Relaxed structures: P42/mnm MgSb2O6(100) on P42/mnm ZnF2(100)

1 cell of MgSb2O6(100) on 3 of ZnF2(100), with [010] along [010]; the film is strained by +1.5% and +0.7% in the plane and −1.1% along its normal. The learned potential PET-MAD placed the film on the substrate, for up to three pairs of terminations. DFT then relaxed up to 6 Å on each side of the interface, with the rest of the substrate held and the rest of the film rigid, and the same atoms of each slab alone.

The interface (48 F, 8 Mg, 48 O, 16 Sb and 24 Zn atoms), relaxed in r2SCAN+rVV10:
144
Lattice="0 4.683 0 -9.3961 0 0 0 0 50.4" pbc="T T F"
F -6.267 1.725 6.713
F -3.135 1.725 6.713
F -0.003 1.725 6.713
Zn -7.832 2.306 7.687
Zn -4.7 2.306 7.687
Zn -1.568 2.306 7.687
F -6.265 3.37 8.563
F -3.133 3.37 8.563
F -0.001 3.37 8.563
F -7.829 0.973 9.177
F -4.697 0.973 9.177
F -1.565 0.973 9.177
Zn -9.395 0.006 10.062
Zn -6.263 0.006 10.062
Zn -3.131 0.006 10.062
F -7.829 3.748 10.965
F -4.696 3.748 10.965
F -1.564 3.748 10.965
F -6.264 1.41 11.5
F -3.132 1.41 11.5
F 0 1.41 11.5
Zn -7.83 2.341 12.406
Zn -4.698 2.341 12.406
Zn -1.566 2.341 12.406
F -6.264 3.265 13.33
F -3.132 3.265 13.33
F 0 3.265 13.33
F -7.83 0.924 13.824
F -4.698 0.924 13.824
F -1.566 0.924 13.824
Zn -6.264 0 14.748
Zn -3.132 0 14.748
Zn 0 0 14.748
F -7.83 3.76 15.671
F -4.698 3.76 15.671
F -1.566 3.76 15.671
F -6.264 1.418 16.166
F -3.132 1.418 16.166
F 0 1.418 16.166
Zn -7.83 2.341 17.089
Zn -4.698 2.341 17.089
Zn -1.566 2.341 17.089
F -6.264 3.265 18.013
F -3.132 3.265 18.013
F 0 3.265 18.013
F -7.83 0.924 18.507
F -4.698 0.924 18.507
F -1.566 0.924 18.507
Zn -6.264 0 19.431
Zn -3.132 0 19.431
Zn 0 0 19.431
F -7.83 3.786 20.38
F -4.696 3.783 20.374
F -1.568 3.783 20.374
F -3.132 1.449 20.814
F -9.387 1.454 20.814
F -6.274 1.454 20.814
Zn -4.709 2.326 21.751
Zn -1.556 2.326 21.751
Zn -7.831 2.36 21.786
F -6.243 3.23 22.735
F -3.132 3.175 22.74
F -0.023 3.23 22.736
F -4.699 0.802 23.073
F -1.567 0.802 23.073
F -7.831 0.87 23.107
Zn -3.133 0.018 24.014
Zn -9.372 0.004 24.119
Zn -6.29 0.004 24.119
F -7.831 3.671 24.988
F -4.631 3.58 25.053
F -1.635 3.579 25.052
O -6.153 1.343 25.492
O -3.133 1.275 25.529
O -0.113 1.343 25.492
Mg -7.831 2.191 26.328
Sb -4.715 2.114 26.467
Sb -1.552 2.114 26.467
O -3.133 3.025 27.301
O -6.188 3.138 27.322
O -0.079 3.138 27.322
O -7.831 0.727 27.849
O -4.729 0.738 27.866
O -1.538 0.738 27.867
Sb -9.395 4.51 28.739
Sb -6.268 4.509 28.739
Mg -3.133 4.472 28.772
O -7.832 3.619 29.619
O -4.762 3.572 29.665
O -1.505 3.572 29.667
O -6.213 1.237 30.131
O -0.053 1.237 30.132
O -3.133 1.277 30.167
Mg -7.831 2.155 31.049
Sb -4.703 2.155 31.049
Sb -1.563 2.156 31.051
O -3.135 3.028 31.945
O -6.216 3.066 31.972
O -0.051 3.065 31.974
O -4.751 0.723 32.424
O -1.518 0.725 32.427
O -7.834 0.686 32.454
Sb -6.261 4.498 33.348
Mg -3.134 4.496 33.35
Sb -0.005 4.496 33.351
O -7.828 3.624 34.243
O -4.748 3.589 34.273
O -1.515 3.589 34.275
O -6.213 1.248 34.723
O -0.05 1.246 34.725
O -3.13 1.286 34.752
Mg -7.831 2.155 35.648
Sb -4.703 2.155 35.648
Sb -1.563 2.156 35.649
O -3.135 3.028 36.543
O -6.216 3.066 36.571
O -0.051 3.065 36.573
O -4.751 0.723 37.023
O -1.518 0.725 37.026
O -7.834 0.686 37.052
Sb -6.261 4.498 37.947
Mg -3.134 4.496 37.948
Sb -0.005 4.496 37.949
O -7.83 3.615 38.832
O -4.748 3.58 38.868
O -1.519 3.578 38.867
O -6.212 1.226 39.347
O -0.053 1.227 39.348
O -3.133 1.285 39.379
Mg -7.832 2.13 40.234
Sb -4.697 2.169 40.265
Sb -1.568 2.169 40.265
O -6.246 3.107 41.119
O -0.021 3.109 41.119
O -3.133 3.091 41.16
O -4.776 0.855 41.727
O -1.492 0.858 41.728
O -7.832 0.811 41.826
Sb -6.259 4.409 42.566
Sb -0.01 4.41 42.567
Mg -3.136 4.432 42.713
O -7.832 3.688 43.546
O -4.842 3.904 43.667
O -1.427 3.906 43.669

The strained slab of P42/mnm MgSb2O6(100) alone (8 Mg, 48 O and 16 Sb atoms), relaxed in r2SCAN+rVV10:
72
Lattice="0 4.683 0 -9.3961 0 0 0 0 32" pbc="T T F"
O -6.112 1.577 6.837
O -0.155 1.576 6.838
O -3.134 1.327 6.993
Mg -7.832 2.099 7.787
Sb -4.703 2.074 7.944
Sb -1.565 2.074 7.944
O -3.134 3.162 8.68
O -6.179 3.207 8.784
O -0.088 3.207 8.784
O -7.832 0.749 9.344
O -4.728 0.781 9.391
O -1.54 0.781 9.391
Sb -6.268 4.515 10.241
Sb 0 4.515 10.241
Mg -3.134 4.484 10.268
O -7.832 3.63 11.121
O -4.755 3.573 11.159
O -1.512 3.573 11.16
O -6.216 1.24 11.635
O -0.052 1.24 11.636
O -3.133 1.282 11.671
Mg -7.832 2.162 12.551
Sb -4.703 2.162 12.551
Sb -1.564 2.163 12.552
O -3.136 3.035 13.446
O -6.216 3.073 13.473
O -0.052 3.072 13.476
O -4.751 0.73 13.926
O -1.519 0.732 13.929
O -7.834 0.693 13.955
Sb -6.262 4.505 14.85
Mg -3.134 4.503 14.851
Sb -0.005 4.503 14.852
O -7.829 3.631 15.745
O -4.749 3.596 15.774
O -1.516 3.596 15.776
O -6.214 1.255 16.224
O -0.051 1.253 16.227
O -3.131 1.293 16.253
Mg -7.832 2.162 17.15
Sb -4.703 2.162 17.149
Sb -1.564 2.163 17.151
O -3.136 3.035 18.045
O -6.216 3.073 18.072
O -0.052 3.072 18.074
O -4.751 0.73 18.525
O -1.519 0.732 18.528
O -7.834 0.693 18.554
Sb -6.262 4.505 19.449
Mg -3.134 4.503 19.45
Sb -0.005 4.503 19.451
O -7.831 3.622 20.334
O -4.748 3.587 20.37
O -1.52 3.585 20.368
O -6.213 1.233 20.849
O -0.054 1.234 20.849
O -3.134 1.292 20.881
Mg -7.832 2.137 21.736
Sb -4.698 2.176 21.767
Sb -1.569 2.176 21.766
O -6.247 3.114 22.62
O -0.022 3.116 22.621
O -3.133 3.098 22.662
O -4.776 0.862 23.228
O -1.492 0.865 23.229
O -7.832 0.818 23.327
Sb -6.259 4.416 24.068
Sb -0.011 4.417 24.069
Mg -3.136 4.439 24.215
O -7.833 3.695 25.047
O -4.843 3.911 25.169
O -1.428 3.913 25.171
